Relaxed structures from a DFT study of Hf on Sc's site in ScAl7N8 (Cm)

They can include metastable forms and reference structures, such as a clean host or a free molecule. Learned potentials proposed many of the starting structures, and made any amorphous part.

A periodic cell (Al28HfN32Sc3, charge +1), relaxed in HSE06:
64
Lattice="-5.0116 6.3218 5.4805 5.0116 6.3218 -5.4805 -5.0257 6.3218 -5.484" pbc="T T T"
Al 0.028 11.041 -8.194
N -0.632 9.485 -7.418
Al -2.517 9.484 -7.325
Al -2.448 12.643 -7.306
N -0.527 12.645 -7.312
N -2.985 6.323 -5.484
Al 0.036 6.32 -5.454
N 2.001 6.322 -5.466
Al -4.984 9.51 -5.464
N -3.038 9.479 -5.467
Sc -0.014 9.485 -5.487
N 2.056 9.481 -5.481
N -2.965 12.643 -5.486
Al -4.983 15.78 -5.465
N -3.037 15.807 -5.467
N -0.581 7.81 -4.5
Al -2.454 7.909 -4.524
Al 2.52 7.927 -4.531
N -5.602 7.983 -4.507
N -5.607 10.973 -4.496
Al -2.473 11.082 -4.541
N -0.588 11.153 -4.496
Al -2.473 14.205 -4.541
N -5.605 14.316 -4.497
N -5.604 17.302 -4.503
Al 0.035 11.063 -2.751
N -3.078 4.727 -2.727
Al 0.028 4.763 -2.731
N 1.939 4.754 -2.725
Al -4.983 7.925 -2.715
N -3.079 7.918 -2.727
Al 0.029 7.877 -2.732
N 1.94 7.889 -2.725
Al -4.989 11.041 -2.738
N -3.078 11.048 -2.727
Al -4.988 14.248 -2.738
N -3.077 14.236 -2.726
N -0.624 6.32 -1.931
N -5.643 9.48 -1.938
Al -7.439 12.643 -1.855
Al -2.539 12.641 -1.855
N -0.621 12.645 -1.925
Al -2.438 3.158 -1.824
N -0.52 3.157 -1.822
Al -2.508 6.323 -1.84
Al -7.529 9.482 -1.845
Al -2.436 9.485 -1.823
N -0.518 9.483 -1.824
N -5.533 12.644 -1.821
Al -4.984 6.32 0.026
N -3.031 6.322 0.013
Sc -0.006 6.322 0.001
Sc -5.026 9.481 -0.007
N -2.956 9.482 0.001
Hf -0.007 12.636 0
Al -2.465 4.729 0.94
Al -2.464 7.914 0.941
Al -2.492 11.038 0.95
N -5.599 7.812 0.981
Al -7.469 11.058 0.955
N -5.595 11.154 0.982
Al -4.975 7.903 2.725
N -3.073 4.757 2.758
N -3.072 7.887 2.759

A periodic cell (Al28HfN32Sc3, net moment 1 μB), relaxed in HSE06:
64
Lattice="-5.0116 6.3218 5.4805 5.0116 6.3218 -5.4805 -5.0257 6.3218 -5.484" pbc="T T T"
Al 0.022 11.058 -8.223
N -0.623 9.49 -7.446
Al -2.506 9.483 -7.343
Al -2.445 12.647 -7.302
N -0.528 12.642 -7.286
Al 0.028 6.319 -5.473
N 1.982 6.322 -5.474
Al -4.952 9.389 -5.526
N -2.977 9.502 -5.474
Sc -0.04 9.488 -5.504
N 2.026 9.476 -5.492
N -2.959 12.648 -5.481
Al -4.981 15.799 -5.467
N -3.03 15.8 -5.462
Al -2.454 7.9 -4.553
N -0.575 7.808 -4.507
Al 2.487 7.925 -4.52
N -5.59 10.917 -4.528
Al -2.46 11.088 -4.543
N -0.575 11.153 -4.502
Al -2.452 14.204 -4.53
N -5.587 14.305 -4.527
N -5.581 17.329 -4.526
N -5.677 7.979 -4.427
Al 0.025 4.785 -2.75
Al -4.999 11.017 -2.76
Al 0.034 11.054 -2.758
Al -4.991 14.247 -2.761
N -3.092 4.739 -2.739
N 1.945 4.763 -2.736
Al -5 7.921 -2.696
N -3.087 7.916 -2.743
Al 0.02 7.884 -2.733
N 1.921 7.891 -2.707
N -3.095 11.038 -2.741
N -3.087 14.24 -2.73
N -0.679 12.589 -1.961
N -0.562 3.226 -1.866
Al -2.511 6.322 -1.852
N -0.629 6.334 -1.937
N -5.643 9.481 -1.907
Al -2.563 12.632 -1.865
Al -7.437 12.653 -1.858
Al -2.454 3.174 -1.836
Al -7.527 9.482 -1.836
Al -2.44 9.485 -1.839
N -0.523 9.481 -1.832
N -5.529 12.638 -1.848
Hf 0.014 0.109 -0.069
N -3.015 6.315 0.007
Sc -0.003 6.289 -0.006
Sc -5.011 9.471 0.022
N -2.94 9.488 -0.013
N -7.955 12.618 -0.007
Al -4.971 6.33 0.05
Al -2.449 4.705 0.927
Al -2.445 7.915 0.92
Al -7.465 11.056 0.949
Al -2.46 11.051 0.935
N -5.576 7.812 1.029
N -5.587 11.158 0.967
N -3.031 7.892 2.722
N -3.067 4.754 2.752
Al -4.95 7.903 2.836

A periodic cell (Al28HfN32Sc3, charge -1), relaxed in HSE06:
64
Lattice="-5.0116 6.3218 5.4805 5.0116 6.3218 -5.4805 -5.0257 6.3218 -5.484" pbc="T T T"
Al -0.009 11.068 -8.226
N -0.628 9.488 -7.456
Al -2.511 9.487 -7.345
Al -2.46 12.653 -7.285
Al -2.529 15.803 -7.298
N -0.544 12.637 -7.24
Al 0.003 6.324 -5.483
N 1.943 6.32 -5.47
N -2.907 9.54 -5.471
Sc -0.096 9.497 -5.5
N 1.981 9.468 -5.489
N -2.973 12.658 -5.464
Al -5.001 15.803 -5.455
N -3.045 15.799 -5.446
Al -2.48 7.911 -4.57
N -0.591 7.807 -4.502
Al 2.447 7.918 -4.503
N -5.595 10.866 -4.538
Al -2.458 11.105 -4.527
N -0.573 11.165 -4.481
Al -2.454 14.206 -4.505
N -5.587 14.285 -4.54
N -5.606 17.32 -4.515
N -5.752 7.937 -4.342
Al 0.002 4.825 -2.766
Al -5.021 10.996 -2.767
Al -5.01 14.244 -2.768
N -3.131 4.76 -2.742
N 1.928 4.776 -2.733
Al -5.029 7.914 -2.664
N -3.112 7.921 -2.744
Al -0.006 7.895 -2.725
N 1.886 7.896 -2.681
N -3.12 11.037 -2.737
Al 0.024 11.048 -2.743
N -3.11 14.241 -2.718
N -0.719 12.542 -1.951
N -0.63 3.324 -1.912
Al -2.533 6.328 -1.852
N -0.654 6.357 -1.932
N -5.657 9.48 -1.869
N -5.545 12.633 -1.86
Al -2.584 12.629 -1.853
Al -7.452 12.661 -1.862
Al -2.492 3.195 -1.836
Al -2.461 9.49 -1.838
N -0.545 9.48 -1.824
Hf 0.018 0.17 -0.089
Al 0.081 2.946 -0.121
N -3.018 6.308 0.012
Sc -0.019 6.251 -0.005
N -2.953 9.487 -0.012
N -7.948 12.607 -0.009
Al -4.974 6.342 0.092
Sc -5.022 9.465 0.063
Al -2.453 4.68 0.926
Al -2.445 7.913 0.913
Al -2.464 11.059 0.936
Al -7.483 11.059 0.955
N -5.606 11.174 0.955
N -5.578 7.815 1.086
N -3.013 7.9 2.702
N -3.073 4.748 2.758
Al -4.945 7.937 2.975

A periodic cell (Al28HfN32Sc3, net moment 1 μB), relaxed in HSE06:
64
Lattice="-5.0116 6.3218 5.4805 5.0116 6.3218 -5.4805 -5.0257 6.3218 -5.484" pbc="T T T"
Al 0.039 11.034 -8.21
N -0.633 9.481 -7.418
Al -2.516 9.477 -7.326
Al -2.436 12.643 -7.328
N -0.522 12.643 -7.32
N -2.983 6.321 -5.454
Al 0.04 6.321 -5.46
N 2.022 6.321 -5.477
Al -4.97 9.526 -5.472
N -3.024 9.485 -5.468
Sc -0.019 9.482 -5.487
N 2.047 9.487 -5.481
N -2.95 12.643 -5.497
Al -4.97 15.76 -5.472
N -3.024 15.801 -5.468
Hf 4.872 6.322 -5.412
N -0.578 7.808 -4.504
Al -2.47 7.878 -4.527
Al 2.533 7.934 -4.52
N -5.61 8.078 -4.49
N -5.608 10.994 -4.504
Al -2.463 11.08 -4.544
N -0.583 11.15 -4.502
Al -2.463 14.205 -4.544
N -5.607 14.292 -4.504
N -5.609 17.208 -4.491
N -3.071 4.718 -2.717
N 1.931 4.748 -2.72
Al 0.021 4.761 -2.74
Al -4.973 7.93 -2.728
N -3.071 7.924 -2.717
Al 0.021 7.881 -2.74
N 1.931 7.894 -2.719
Al -5.001 11.046 -2.74
N -3.09 11.043 -2.735
Al 0.039 11.084 -2.742
Al -5.001 14.239 -2.74
N -3.09 14.242 -2.736
N -0.651 12.642 -1.973
N -0.627 6.321 -1.935
N -5.645 9.483 -1.937
Al -2.533 12.643 -1.876
Al -2.437 3.154 -1.821
N -0.519 3.158 -1.828
Al -2.512 6.321 -1.845
Al -7.528 9.487 -1.845
Al -2.437 9.488 -1.821
N -0.519 9.484 -1.828
Al -7.48 12.643 -1.803
N -5.546 12.643 -1.823
Al -4.984 6.321 0.023
N -3.037 6.321 0.011
Sc 0.01 6.321 -0.012
Sc -5.031 9.482 -0.006
N -2.965 9.477 -0.001
Al -2.466 4.733 0.94
Al -2.466 7.909 0.94
N -5.594 7.813 0.979
Al -2.478 11.03 0.96
Al -7.482 11.086 0.954
N -5.589 11.156 0.976
Al -4.973 7.879 2.739
N -3.069 4.759 2.758
N -3.069 7.883 2.757

A periodic cell (Al28HfN32Sc3, charge -3, net moment 2 μB), relaxed in HSE06:
64
Lattice="-5.0116 6.3218 5.4805 5.0116 6.3218 -5.4805 -5.0257 6.3218 -5.484" pbc="T T T"
Al 0.031 11.073 -8.214
N -0.591 9.53 -7.38
Al -2.466 9.516 -7.329
Al -2.413 12.644 -7.275
N -0.5 12.644 -7.245
Al -0.114 6.321 -5.458
Al -4.93 9.339 -5.527
N 2.062 9.439 -5.515
N -2.95 9.51 -5.453
Sc -4.989 12.643 -5.488
N -2.919 12.643 -5.454
N -2.949 15.777 -5.452
Al -4.929 15.948 -5.526
N -2.757 6.322 -5.385
N 1.825 6.322 -5.414
Sc 0.002 9.514 -5.442
N -5.536 10.917 -4.59
N -5.535 14.37 -4.591
N -0.558 7.846 -4.471
N -5.638 7.936 -4.451
Al -2.434 7.908 -4.519
Al 2.532 7.876 -4.531
Al -2.423 11.096 -4.482
Al -2.423 14.19 -4.481
N -5.638 17.35 -4.45
N -0.524 11.172 -4.418
Al -5.08 11.005 -2.775
Al -5.08 14.281 -2.775
N -3.074 4.726 -2.718
Al 0.042 4.751 -2.72
N 1.947 4.785 -2.693
Al -4.981 7.892 -2.733
N -3.074 7.917 -2.718
Al 0.042 7.892 -2.72
N 1.947 7.858 -2.693
N -3.186 11.014 -2.749
N -3.185 14.271 -2.747
Al 0.151 11.196 -2.589
N -1.03 12.639 -1.953
N -0.539 3.184 -1.863
Al -2.489 6.321 -1.858
N -0.608 6.321 -1.932
N -5.604 9.435 -1.9
N -0.538 9.459 -1.863
Al -7.666 12.645 -1.871
N -5.561 12.643 -1.872
Al -2.437 3.128 -1.849
Al -7.478 9.45 -1.848
Al -2.437 9.515 -1.849
Al -2.796 12.642 -1.815
N -2.971 6.322 0.002
Sc -5.01 9.45 0.039
N -2.95 9.526 -0.035
Al -4.931 6.321 0.095
Al -2.381 4.667 0.873
Al -2.381 7.977 0.872
Al -2.48 11.089 0.949
Al -7.446 11.057 0.962
N -5.569 11.118 1.01
N -5.535 7.791 1.064
N -2.895 4.62 2.636
N -2.892 8.025 2.635
Al -4.857 7.767 2.893
Hf -4.9 6.322 5.194

A periodic cell (Al28HfN32Sc3, charge -2, net moment 1 μB), relaxed in HSE06:
64
Lattice="-5.0116 6.3218 5.4805 5.0116 6.3218 -5.4805 -5.0257 6.3218 -5.484" pbc="T T T"
Al 0.009 11.058 -8.227
N -0.642 9.482 -7.464
Al -2.526 9.486 -7.343
Al -2.442 12.656 -7.294
N -0.529 12.625 -7.221
N 1.96 6.302 -5.463
N -2.938 9.522 -5.475
Sc -0.081 9.47 -5.52
N 1.99 9.481 -5.486
N -2.964 12.644 -5.469
Al -4.99 15.798 -5.455
N -3.039 15.792 -5.45
Al -2.507 7.89 -4.574
N -0.602 7.8 -4.503
Al 2.509 7.931 -4.536
N -5.598 10.875 -4.531
Al -2.46 11.081 -4.526
N -0.571 11.124 -4.502
Al -2.455 14.198 -4.511
N -5.592 14.272 -4.546
N -5.595 17.282 -4.503
N -5.712 7.977 -4.245
Al 0.019 4.864 -2.793
Al -5.019 10.996 -2.757
Al 0.049 10.998 -2.762
Al -5.018 14.237 -2.773
N -3.116 4.745 -2.73
N 1.942 4.788 -2.739
N -3.087 7.918 -2.719
Al 0.006 7.892 -2.735
N 1.899 7.894 -2.693
N -3.121 11.036 -2.733
N -3.122 14.238 -2.736
Al -4.991 7.912 -2.609
N -0.591 3.382 -1.95
N -0.698 12.462 -2.027
N -0.644 6.367 -1.931
N -5.56 12.635 -1.859
Al -2.533 12.653 -1.855
Al -2.441 3.157 -1.823
Al -2.522 6.317 -1.844
Al -7.519 9.471 -1.818
N -5.636 9.487 -1.827
Al -2.451 9.492 -1.828
N -0.537 9.455 -1.822
Al -7.488 12.664 -1.832
Hf -0.139 0.203 -0.1
Al 0.034 2.929 -0.137
Sc -0.009 6.243 -0.008
N -3.019 6.304 0.021
N -2.952 9.479 -0.002
N -8.003 12.622 -0.006
Al -5.001 12.649 -0.013
Al -4.978 6.323 0.108
Sc -5.024 9.47 0.102
Al -2.449 4.682 0.933
Al -2.449 7.905 0.926
Al -2.443 11.047 0.938
Al -7.516 11.083 0.945
N -5.625 11.195 0.945
N -5.587 7.802 1.087
N -3.027 7.9 2.71
N -3.054 4.731 2.756
Al -4.979 7.923 3.018

A periodic cell (Al28HfN32Sc3, charge -1, net moment 2 μB), relaxed in HSE06:
64
Lattice="-5.0116 6.3218 5.4805 5.0116 6.3218 -5.4805 -5.0257 6.3218 -5.484" pbc="T T T"
Al 0.011 11.056 -8.224
N -0.653 9.489 -7.448
Al -2.537 9.483 -7.334
N -0.535 12.636 -7.262
Al -2.451 12.652 -7.304
Al -2.518 15.802 -7.31
Hf 4.864 6.499 -5.58
Al 0.019 6.322 -5.469
N 1.979 6.304 -5.459
Al -4.995 9.377 -5.516
N -3.01 9.498 -5.47
Sc -0.048 9.465 -5.515
N 2.017 9.489 -5.484
N -2.969 12.646 -5.479
Al -4.996 15.809 -5.459
N -3.048 15.802 -5.458
Al -2.498 7.887 -4.553
N -0.604 7.803 -4.501
Al 2.528 7.939 -4.542
N -5.604 10.931 -4.516
Al -2.477 11.078 -4.536
N -0.59 11.121 -4.525
Al -2.471 14.206 -4.528
N -5.61 14.301 -4.526
N -5.602 17.313 -4.511
N -5.658 8.039 -4.306
Al 0.012 4.81 -2.756
Al 0.043 11.004 -2.782
Al -5.018 14.246 -2.759
N -3.104 4.734 -2.723
N 1.93 4.771 -2.729
N -3.083 7.919 -2.714
Al 0.009 7.883 -2.735
N 1.912 7.895 -2.708
Al -5.014 11.026 -2.742
N -3.112 11.043 -2.732
N -3.116 14.241 -2.739
Al -4.985 7.931 -2.628
N -0.672 12.511 -2.056
N -0.553 3.267 -1.882
N -0.639 6.342 -1.926
N -5.646 9.501 -1.857
Al -2.53 12.66 -1.858
Al -2.439 3.147 -1.821
Al -2.52 6.318 -1.841
Al -2.45 9.493 -1.826
N -0.535 9.463 -1.825
N -5.56 12.647 -1.836
Al -7.485 12.658 -1.828
N -3.033 6.314 0.019
Sc -0.011 6.29 -0.001
N -2.96 9.485 0
N -8.018 12.639 -0.006
Al -4.991 6.319 0.067
Sc -5.031 9.483 0.064
Al -2.459 4.708 0.936
Al -2.467 7.913 0.932
Al -2.464 11.043 0.949
Al -7.519 11.086 0.945
N -5.599 7.808 1.037
N -5.628 11.179 0.972
N -3.061 7.894 2.729
N -3.064 4.742 2.751
Al -4.99 7.888 2.868

A periodic cell (Al28HfN32Sc3, charge +1), relaxed in DD-RSH-CAM:
64
Lattice="-5.0116 6.3218 5.4805 5.0116 6.3218 -5.4805 -5.0257 6.3218 -5.484" pbc="T T T"
Al 0.028 11.039 -8.194
N -0.632 9.485 -7.418
Al -2.517 9.484 -7.326
Al -2.446 12.643 -7.306
N -0.527 12.645 -7.312
N -2.983 6.324 -5.484
Al 0.033 6.32 -5.452
N 2.001 6.322 -5.466
Al -4.985 9.511 -5.462
N -3.037 9.48 -5.467
Sc -0.013 9.485 -5.486
N 2.057 9.481 -5.48
N -2.963 12.643 -5.486
Al -4.984 15.78 -5.463
N -3.036 15.806 -5.467
N -0.582 7.81 -4.499
Al -2.453 7.909 -4.523
Al 2.521 7.927 -4.53
N -5.603 7.985 -4.505
N -5.607 10.974 -4.496
Al -2.471 11.083 -4.541
N -0.588 11.153 -4.496
Al -2.471 14.203 -4.54
N -5.605 14.316 -4.497
N -5.605 17.3 -4.501
Al 0.035 11.063 -2.753
N -3.079 4.727 -2.726
Al 0.027 4.765 -2.733
N 1.938 4.754 -2.725
Al -4.984 7.927 -2.715
N -3.08 7.918 -2.726
Al 0.028 7.875 -2.733
N 1.939 7.889 -2.725
Al -4.99 11.039 -2.739
N -3.079 11.048 -2.727
Al -4.989 14.249 -2.74
N -3.078 14.235 -2.726
N -0.624 6.32 -1.932
N -5.644 9.481 -1.939
Al -7.439 12.643 -1.856
Al -2.539 12.641 -1.856
N -0.622 12.645 -1.928
Al -2.437 3.157 -1.824
N -0.52 3.157 -1.822
Al -2.508 6.323 -1.841
Al -7.529 9.482 -1.847
Al -2.434 9.486 -1.823
N -0.518 9.483 -1.824
N -5.534 12.645 -1.822
Al -4.984 6.32 0.029
N -3.03 6.322 0.014
Sc -0.005 6.322 0
Sc -5.025 9.481 -0.007
N -2.955 9.483 0.001
Hf -0.009 12.635 0
Al -2.463 4.727 0.94
Al -2.462 7.915 0.941
N -5.599 7.811 0.982
Al -2.491 11.037 0.951
Al -7.469 11.058 0.956
N -5.596 11.154 0.982
Al -4.976 7.903 2.724
N -3.073 4.756 2.757
N -3.073 7.888 2.758

A periodic cell (Al28HfN32Sc3, net moment 1 μB), relaxed in DD-RSH-CAM:
64
Lattice="-5.0116 6.3218 5.4805 5.0116 6.3218 -5.4805 -5.0257 6.3218 -5.484" pbc="T T T"
Al 0.021 11.055 -8.223
N -0.623 9.489 -7.446
Al -2.505 9.482 -7.343
Al -2.444 12.646 -7.302
N -0.528 12.641 -7.287
Al 0.026 6.319 -5.47
N 1.983 6.322 -5.473
Al -4.954 9.392 -5.524
N -2.976 9.502 -5.474
Sc -0.038 9.488 -5.504
N 2.029 9.476 -5.491
N -2.958 12.648 -5.481
Al -4.983 15.798 -5.465
N -3.03 15.8 -5.462
Al -2.453 7.9 -4.552
N -0.575 7.809 -4.506
Al 2.49 7.926 -4.519
N -5.591 10.919 -4.526
Al -2.458 11.088 -4.542
N -0.575 11.153 -4.502
Al -2.451 14.202 -4.529
N -5.587 14.305 -4.525
N -5.583 17.327 -4.525
N -5.676 7.979 -4.426
Al 0.023 4.786 -2.751
Al -4.999 11.015 -2.761
Al 0.032 11.054 -2.76
Al -4.992 14.249 -2.761
N -3.093 4.739 -2.739
N 1.944 4.762 -2.735
Al -5.001 7.922 -2.696
N -3.088 7.916 -2.743
Al 0.02 7.882 -2.734
N 1.92 7.891 -2.707
N -3.095 11.038 -2.741
N -3.088 14.239 -2.731
N -0.679 12.589 -1.962
N -0.562 3.227 -1.867
Al -2.511 6.322 -1.853
N -0.629 6.334 -1.938
N -5.644 9.481 -1.909
Al -2.562 12.632 -1.865
Al -7.436 12.653 -1.859
Al -2.452 3.174 -1.836
Al -7.527 9.482 -1.837
Al -2.439 9.485 -1.839
N -0.524 9.48 -1.833
N -5.53 12.639 -1.847
Hf 0.015 0.109 -0.069
N -3.015 6.315 0.007
Sc -0.002 6.29 -0.007
Sc -5.01 9.472 0.02
N -2.94 9.488 -0.012
N -7.953 12.618 -0.006
Al -4.972 6.329 0.052
Al -2.448 4.705 0.927
Al -2.443 7.916 0.92
Al -2.459 11.05 0.936
Al -7.463 11.056 0.949
N -5.577 7.812 1.027
N -5.588 11.159 0.967
N -3.032 7.892 2.721
N -3.068 4.753 2.752
Al -4.951 7.902 2.832

A periodic cell (Al28HfN32Sc3, charge -1), relaxed in DD-RSH-CAM:
64
Lattice="-5.0116 6.3218 5.4805 5.0116 6.3218 -5.4805 -5.0257 6.3218 -5.484" pbc="T T T"
Al -0.009 11.064 -8.226
N -0.628 9.487 -7.454
Al -2.51 9.486 -7.344
Al -2.459 12.651 -7.285
Al -2.529 15.803 -7.299
N -0.545 12.636 -7.242
Al 0.003 6.324 -5.48
N 1.945 6.319 -5.469
N -2.906 9.539 -5.47
Sc -0.092 9.497 -5.499
N 1.985 9.468 -5.488
N -2.972 12.656 -5.464
Al -5.003 15.803 -5.453
N -3.045 15.8 -5.446
Al -2.476 7.911 -4.567
N -0.59 7.807 -4.501
Al 2.452 7.918 -4.501
N -5.598 10.873 -4.535
Al -2.455 11.104 -4.528
N -0.573 11.165 -4.481
Al -2.454 14.204 -4.506
N -5.589 14.287 -4.537
N -5.609 17.318 -4.513
N -5.749 7.937 -4.343
Al -0.002 4.825 -2.767
Al -5.02 10.996 -2.767
Al -5.01 14.245 -2.767
N -3.132 4.759 -2.743
N 1.926 4.774 -2.731
Al -5.031 7.914 -2.665
N -3.113 7.921 -2.743
Al -0.005 7.893 -2.725
N 1.885 7.896 -2.681
N -3.12 11.038 -2.737
Al 0.022 11.048 -2.745
N -3.111 14.24 -2.719
N -0.718 12.543 -1.952
N -0.63 3.323 -1.914
Al -2.533 6.327 -1.853
N -0.655 6.357 -1.933
N -5.659 9.48 -1.872
N -5.546 12.634 -1.858
Al -2.583 12.628 -1.854
Al -7.451 12.661 -1.862
Al -2.49 3.195 -1.837
Al -2.459 9.49 -1.837
N -0.545 9.478 -1.825
Hf 0.019 0.17 -0.09
Al 0.076 2.954 -0.119
N -3.019 6.309 0.011
Sc -0.019 6.255 -0.006
N -2.953 9.487 -0.012
N -7.947 12.608 -0.008
Al -4.976 6.341 0.092
Sc -5.022 9.466 0.06
Al -2.453 4.68 0.927
Al -2.444 7.914 0.914
Al -2.464 11.057 0.938
Al -7.482 11.06 0.955
N -5.607 11.175 0.956
N -5.581 7.815 1.08
N -3.013 7.9 2.702
N -3.075 4.748 2.759
Al -4.947 7.938 2.966

A periodic cell (Al28HfN32Sc3, charge -2, net moment 1 μB), relaxed in DD-RSH-CAM:
64
Lattice="-5.0116 6.3218 5.4805 5.0116 6.3218 -5.4805 -5.0257 6.3218 -5.484" pbc="T T T"
Al 0.009 11.055 -8.228
N -0.639 9.481 -7.461
Al -2.523 9.485 -7.342
Al -2.442 12.655 -7.293
N -0.531 12.625 -7.223
N 1.959 6.299 -5.462
N -2.933 9.522 -5.474
Sc -0.078 9.472 -5.518
N 1.993 9.482 -5.483
N -2.964 12.643 -5.469
Al -4.992 15.799 -5.453
N -3.039 15.793 -5.45
Al -2.503 7.889 -4.574
N -0.6 7.802 -4.501
Al 2.511 7.93 -4.535
N -5.6 10.88 -4.529
Al -2.456 11.081 -4.526
N -0.57 11.125 -4.5
Al -2.455 14.197 -4.511
N -5.592 14.274 -4.544
N -5.6 17.279 -4.499
N -5.713 7.977 -4.248
Al 0.015 4.861 -2.791
Al -5.017 10.995 -2.758
Al 0.046 11.002 -2.76
Al -5.017 14.238 -2.773
N -3.117 4.745 -2.731
N 1.939 4.785 -2.738
N -3.089 7.918 -2.719
Al 0.006 7.89 -2.734
N 1.898 7.893 -2.693
N -3.12 11.036 -2.733
N -3.121 14.236 -2.737
Al -4.994 7.912 -2.615
N -0.698 12.464 -2.027
N -0.592 3.38 -1.95
N -0.646 6.366 -1.933
N -5.559 12.635 -1.858
Al -2.532 12.652 -1.855
Al -2.441 3.157 -1.823
Al -2.523 6.317 -1.846
Al -7.52 9.471 -1.819
N -5.638 9.486 -1.832
Al -2.45 9.491 -1.828
N -0.537 9.455 -1.824
Al -7.485 12.664 -1.831
Hf -0.142 0.203 -0.101
Al 0.033 2.934 -0.134
Sc -0.008 6.246 -0.009
N -3.02 6.306 0.02
N -2.953 9.478 -0.002
N -7.998 12.622 -0.006
Al -5.004 12.648 -0.009
Al -4.98 6.322 0.107
Sc -5.024 9.471 0.097
Al -2.448 4.683 0.934
Al -2.447 7.906 0.926
Al -2.444 11.044 0.94
Al -7.515 11.085 0.944
N -5.625 11.194 0.947
N -5.589 7.802 1.081
N -3.025 7.901 2.71
N -3.057 4.731 2.756
Al -4.978 7.923 3.01

A periodic cell (Al28HfN32Sc3, charge -3, net moment 2 μB), relaxed in DD-RSH-CAM:
64
Lattice="-5.0116 6.3218 5.4805 5.0116 6.3218 -5.4805 -5.0257 6.3218 -5.484" pbc="T T T"
Al 0.03 11.071 -8.216
N -0.591 9.529 -7.382
Al -2.465 9.515 -7.331
Al -2.413 12.644 -7.275
N -0.502 12.643 -7.247
Al -0.111 6.321 -5.455
Al -4.932 9.342 -5.524
N 2.062 9.44 -5.514
N -2.949 9.508 -5.453
Sc -4.989 12.643 -5.489
N -2.919 12.643 -5.454
N -2.948 15.778 -5.453
Al -4.932 15.946 -5.524
N -2.759 6.322 -5.381
N 1.829 6.322 -5.416
Sc 0.002 9.514 -5.444
N -5.537 10.919 -4.587
N -5.536 14.368 -4.588
N -0.558 7.845 -4.471
Al -2.433 7.905 -4.518
Al 2.534 7.878 -4.531
Al -2.422 11.096 -4.483
Al -2.421 14.19 -4.482
N -5.639 7.94 -4.45
N -0.525 11.173 -4.42
N -5.639 17.346 -4.449
Al -5.076 11.005 -2.775
Al -5.076 14.282 -2.775
N -3.075 4.726 -2.718
Al 0.041 4.753 -2.721
N 1.946 4.785 -2.692
Al -4.982 7.894 -2.735
N -3.076 7.917 -2.718
Al 0.04 7.89 -2.721
N 1.946 7.858 -2.692
N -3.183 11.015 -2.748
N -3.182 14.271 -2.748
Al 0.148 11.194 -2.591
N -1.028 12.639 -1.955
N -0.54 3.188 -1.862
Al -2.49 6.321 -1.858
N -0.61 6.322 -1.933
N -5.604 9.436 -1.902
Al -7.477 9.45 -1.85
N -0.54 9.455 -1.862
Al -7.667 12.645 -1.87
N -5.561 12.644 -1.871
Al -2.437 3.13 -1.847
Al -2.437 9.513 -1.847
Al -2.79 12.642 -1.817
N -2.972 6.322 0.002
Sc -5.01 9.45 0.037
N -2.95 9.526 -0.034
Al -4.933 6.321 0.096
Al -2.38 4.665 0.876
Al -2.379 7.979 0.875
Al -2.477 11.088 0.95
Al -7.444 11.06 0.962
N -5.57 11.12 1.01
N -5.536 7.791 1.062
N -2.898 4.618 2.635
N -2.895 8.026 2.634
Al -4.86 7.769 2.891
Hf -4.9 6.322 5.19

A periodic cell (Al28HfN32Sc3, net moment 1 μB), relaxed in DD-RSH-CAM:
64
Lattice="-5.0116 6.3218 5.4805 5.0116 6.3218 -5.4805 -5.0257 6.3218 -5.484" pbc="T T T"
Al 0.037 11.03 -8.21
N -0.634 9.479 -7.416
Al -2.517 9.477 -7.327
Al -2.433 12.643 -7.329
N -0.521 12.643 -7.321
N -2.974 6.321 -5.45
Al 0.036 6.321 -5.458
N 2.021 6.321 -5.477
Al -4.969 9.528 -5.47
N -3.022 9.487 -5.468
Sc -0.017 9.482 -5.486
N 2.049 9.487 -5.481
N -2.948 12.643 -5.498
Al -4.97 15.757 -5.47
N -3.023 15.799 -5.469
Hf 4.868 6.322 -5.412
N -0.578 7.809 -4.503
Al -2.468 7.879 -4.525
Al 2.537 7.935 -4.52
N -5.609 8.084 -4.488
N -5.608 10.995 -4.504
Al -2.461 11.082 -4.544
N -0.583 11.15 -4.502
Al -2.461 14.204 -4.544
N -5.607 14.29 -4.504
N -5.608 17.202 -4.489
N -3.073 4.718 -2.717
N 1.931 4.748 -2.721
Al 0.021 4.762 -2.741
Al -4.975 7.934 -2.728
N -3.073 7.924 -2.717
Al 0.021 7.879 -2.741
N 1.931 7.894 -2.72
Al -5.003 11.045 -2.742
N -3.092 11.042 -2.736
Al 0.037 11.086 -2.743
Al -5.003 14.24 -2.741
N -3.092 14.243 -2.736
N -0.658 12.642 -1.98
N -0.627 6.321 -1.936
N -5.646 9.485 -1.935
Al -2.537 12.643 -1.878
Al -2.436 3.154 -1.822
N -0.52 3.159 -1.828
Al -2.512 6.321 -1.845
Al -7.528 9.487 -1.847
Al -2.436 9.488 -1.822
N -0.52 9.483 -1.829
Al -7.482 12.643 -1.802
N -5.549 12.642 -1.823
Al -4.985 6.321 0.026
N -3.036 6.321 0.012
Sc 0.011 6.321 -0.013
Sc -5.029 9.482 -0.005
N -2.963 9.477 0
Al -2.464 4.732 0.941
Al -2.464 7.91 0.941
N -5.594 7.813 0.979
Al -2.474 11.029 0.96
Al -7.48 11.085 0.955
N -5.589 11.155 0.977
Al -4.975 7.877 2.738
N -3.071 4.759 2.757
N -3.071 7.884 2.757
